Relaxed structures: I-4 ZnGa2Se4(100) on P-4m2 InGaP2(001) [zincblende (100)]

1 cell of ZnGa2Se4(100) on 4 of InGaP2(001), with [010] along [110]; the film is strained by +3.6% and +1.8% in the plane and −2.7% along its normal. The learned potential PET-MAD placed the film on the substrate, for up to three pairs of terminations. DFT then relaxed up to 6 Å on each side of the interface, with the rest of the substrate held and the rest of the film rigid, and the same atoms of each slab alone.

The interface (30 Ga, 16 In, 32 P, 28 Se and 7 Zn atoms), relaxed in r2SCAN+rVV10:
113
Lattice="3.9847 3.9847 0 -7.9693 7.9693 0 0 0 56" pbc="T T F"
Ga 1.993 1.992 7.039
Ga -1.991 5.976 7.039
P -1.991 3.791 7.126
P 1.992 4.178 7.125
P -5.975 7.776 7.126
P -1.993 8.162 7.125
In -0.001 3.982 8.766
In 3.984 3.983 8.764
In -3.985 7.967 8.766
In -0.001 7.968 8.764
P -0.002 1.989 10.325
P -3.987 5.973 10.325
P 0.003 5.975 10.325
P -3.982 9.96 10.325
Ga -1.992 1.992 11.622
Ga 1.992 1.992 11.622
Ga -5.977 5.977 11.622
Ga -1.992 5.977 11.622
P -1.992 3.985 12.928
P 1.992 3.985 12.928
P -5.977 7.969 12.928
P -1.992 7.969 12.928
In 0 0 14.476
In -3.985 3.985 14.476
In 0 3.985 14.476
In -3.985 7.969 14.476
P 0 1.992 16.024
P -3.985 5.977 16.024
P 0 5.977 16.024
P -3.985 9.962 16.024
Ga -1.992 1.992 17.331
Ga 1.992 1.992 17.331
Ga -5.977 5.977 17.331
Ga -1.992 5.977 17.331
P -1.992 3.985 18.637
P 1.992 3.985 18.637
P -5.977 7.969 18.637
P -1.992 7.969 18.637
In 0 0 20.186
In -3.985 3.985 20.186
In 0 3.985 20.186
In -3.985 7.969 20.186
P 0 1.992 21.734
P -3.985 5.977 21.734
P 0 5.977 21.734
P -3.985 9.962 21.734
Ga -1.992 1.992 23.04
Ga 1.992 1.992 23.04
Ga -5.977 5.977 23.04
Ga -1.992 5.977 23.04
P -1.97 3.986 24.349
P 1.97 3.982 24.341
P -5.996 7.968 24.342
P -1.97 7.967 24.343
In -3.952 3.957 25.909
In 0.002 3.973 25.949
In 3.95 4.006 25.898
In -3.983 7.968 25.864
P 0.208 1.964 27.518
P -3.796 5.991 27.531
P -0.168 5.991 27.535
P -4.174 9.94 27.525
Ga -1.994 9.962 27.581
Ga 2.017 5.913 28.102
Se 2.049 3.88 29.78
Se -1.913 4.217 29.791
Ga 0.1 4.044 31.074
Ga -3.433 3.91 31.527
Zn 3.578 4.176 31.517
Se -4.01 6.088 32.402
Se -3.908 9.929 32.461
Se 0.034 2.178 32.717
Se 0.072 5.936 32.711
Ga -5.934 6.032 33.898
Zn -2.045 6.101 33.937
Ga -5.864 9.971 33.926
Se -1.947 3.962 35.194
Se 2.043 4.093 35.176
Se -5.807 7.998 35.325
Se -2.025 8.084 35.367
Zn 0.046 0.067 36.606
Ga -3.912 4.031 36.6
Ga 0.059 4.041 36.595
Se -3.946 6.107 37.857
Se -3.926 9.912 37.884
Se -0.009 2.077 38.036
Se 0.149 6.032 38.002
Ga -5.918 6.033 39.286
Zn -1.946 6.044 39.297
Ga -5.904 10.008 39.291
Se 2.032 4.115 40.547
Se -1.934 3.935 40.575
Se -5.828 8.024 40.693
Se -2.002 8.054 40.727
Zn 0.046 0.067 41.987
Ga -3.912 4.031 41.982
Ga 0.059 4.041 41.977
Se -3.946 6.107 43.238
Se -3.926 9.912 43.265
Se 0.006 2.065 43.41
Se 0.143 6.04 43.383
Ga -5.917 6.054 44.67
Zn -1.98 6.087 44.669
Ga -5.88 9.996 44.684
Se -1.826 3.995 45.92
Se 1.948 4.083 45.92
Se -5.839 8.013 46.117
Se -1.987 8.087 46.162
Ga 0.163 7.449 47.022
Zn -0.037 0.636 47.117
Ga 0.088 3.966 47.586
Se 0.012 6.021 48.813
Se 0.114 2.072 48.926

The strained slab of I-4 ZnGa2Se4(100) alone (14 Ga, 28 Se and 7 Zn atoms), relaxed in r2SCAN+rVV10:
49
Lattice="3.9847 3.9847 0 -7.9693 7.9693 0 0 0 33.6" pbc="T T F"
Se 2.02 3.966 7.178
Se -1.916 4.081 7.298
Ga 0.134 4.002 8.515
Zn 3.452 4.144 8.989
Ga -3.341 3.919 9.086
Se -3.993 6.075 9.924
Se -3.922 9.925 9.965
Se 0.016 2.15 10.189
Se 0.092 5.921 10.179
Ga -5.945 6.024 11.399
Zn -2.001 6.102 11.436
Ga -5.893 9.95 11.411
Se -1.941 3.957 12.692
Se 2.04 4.072 12.67
Se -5.807 7.988 12.822
Se -2.022 8.075 12.867
Zn 0.049 0.059 14.103
Ga -3.909 4.022 14.097
Ga 0.062 4.032 14.092
Se -3.943 6.099 15.353
Se -3.923 9.903 15.381
Se -0.007 2.068 15.533
Se 0.152 6.023 15.499
Ga -5.915 6.024 16.783
Zn -1.943 6.035 16.793
Ga -5.901 9.999 16.788
Se 2.034 4.106 18.044
Se -1.931 3.926 18.071
Se -5.825 8.015 18.19
Se -1.999 8.045 18.223
Zn 0.049 0.059 19.484
Ga -3.909 4.022 19.479
Ga 0.062 4.032 19.474
Se -3.943 6.099 20.735
Se -3.923 9.903 20.762
Se 0.009 2.056 20.907
Se 0.145 6.031 20.88
Ga -5.914 6.045 22.166
Zn -1.977 6.078 22.166
Ga -5.878 9.988 22.181
Se -1.824 3.986 23.417
Se 1.95 4.074 23.416
Se -5.836 8.004 23.614
Se -1.984 8.078 23.659
Ga 0.166 7.44 24.519
Zn -0.035 0.627 24.614
Ga 0.091 3.957 25.083
Se 0.015 6.012 26.31
Se 0.116 2.063 26.422

The interface (30 Ga, 16 In, 32 P, 28 Se and 7 Zn atoms), relaxed in r2SCAN+rVV10:
113
Lattice="3.9847 3.9847 0 -7.9693 7.9693 0 0 0 56" pbc="T T F"
In -0.005 0.008 7.157
In -3.99 3.993 7.157
P -0.003 2.363 7.493
P -0.003 5.621 7.494
P -3.988 6.348 7.493
P -3.988 9.605 7.494
Ga 1.988 1.993 8.885
Ga -1.997 5.978 8.885
Ga 1.987 5.978 8.884
Ga -1.998 9.963 8.884
P -2.006 3.985 10.217
P 2.007 3.985 10.217
P -5.991 7.969 10.217
P -1.978 7.97 10.217
In 0 0 11.764
In -3.985 3.985 11.764
In 0 3.985 11.764
In -3.985 7.969 11.764
P 0 1.992 13.312
P -3.985 5.977 13.312
P 0 5.977 13.312
P -3.985 9.962 13.312
Ga -1.992 1.992 14.618
Ga 1.992 1.992 14.618
Ga -5.977 5.977 14.618
Ga -1.992 5.977 14.618
P -1.992 3.985 15.925
P 1.992 3.985 15.925
P -5.977 7.969 15.925
P -1.992 7.969 15.925
In 0 0 17.473
In -3.985 3.985 17.473
In 0 3.985 17.473
In -3.985 7.969 17.473
P 0 1.992 19.021
P -3.985 5.977 19.021
P 0 5.977 19.021
P -3.985 9.962 19.021
Ga -1.992 1.992 20.328
Ga 1.992 1.992 20.328
Ga -5.977 5.977 20.328
Ga -1.992 5.977 20.328
P -1.992 3.985 21.634
P 1.992 3.985 21.634
P -5.977 7.969 21.634
P -1.992 7.969 21.634
In 0 0 23.182
In -3.985 3.985 23.182
In 0 3.985 23.182
In -3.985 7.969 23.182
P -0.025 2.019 24.675
P -3.985 9.942 24.673
P -3.972 5.971 24.779
P 0.005 5.979 24.758
Ga 1.983 2.013 25.935
Ga -1.972 2.058 26.063
Ga -2.045 9.924 26.052
Ga -1.954 5.974 26.161
P -6.446 8.037 27.223
P 2.309 3.996 27.271
P -1.947 7.989 27.433
P -1.93 3.934 27.526
In -4.223 8.087 28.466
In 0.226 3.275 28.692
Se -4.262 10.333 29.896
Se -4.353 5.913 29.978
Ga 1.437 2.325 30.926
Ga -6.321 6.336 31.286
Zn -2.802 6.41 31.682
Se 1.587 4.393 32.356
Se -2.278 4.192 32.484
Se -6.305 8.416 32.524
Se -2.372 8.409 32.832
Zn 3.576 4.337 33.819
Ga -0.276 4.3 33.872
Ga -4.232 4.231 33.961
Se -4.324 6.363 35.129
Se -4.323 10.216 35.153
Se -0.397 2.351 35.303
Se -0.198 6.248 35.333
Ga 1.675 2.317 36.561
Ga -6.308 6.311 36.556
Zn -2.336 6.322 36.566
Se -2.324 4.213 37.844
Se 1.641 4.393 37.817
Se -6.218 8.302 37.963
Se -2.392 8.332 37.996
Ga -0.331 4.319 39.246
Zn -0.344 0.345 39.257
Ga -4.302 4.309 39.252
Se -4.336 6.386 40.508
Se -4.316 10.19 40.535
Se -0.399 2.355 40.687
Se -0.241 6.31 40.653
Ga 1.675 2.317 41.942
Ga -6.308 6.311 41.937
Zn -2.336 6.322 41.948
Se -2.324 4.213 43.226
Se 1.641 4.393 43.199
Se -6.224 8.31 43.343
Se -2.377 8.32 43.37
Zn -0.377 0.388 44.63
Ga -4.278 4.297 44.645
Ga -0.33 4.34 44.63
Se -4.419 6.354 45.88
Se -4.209 10.25 45.88
Se -0.385 2.388 46.123
Se -0.252 6.298 46.078
Ga -6.204 9.719 46.983
Zn -2.42 6.891 47.077
Ga -2.294 10.221 47.546
Se -6.355 8.291 48.774
Se -2.269 8.327 48.886
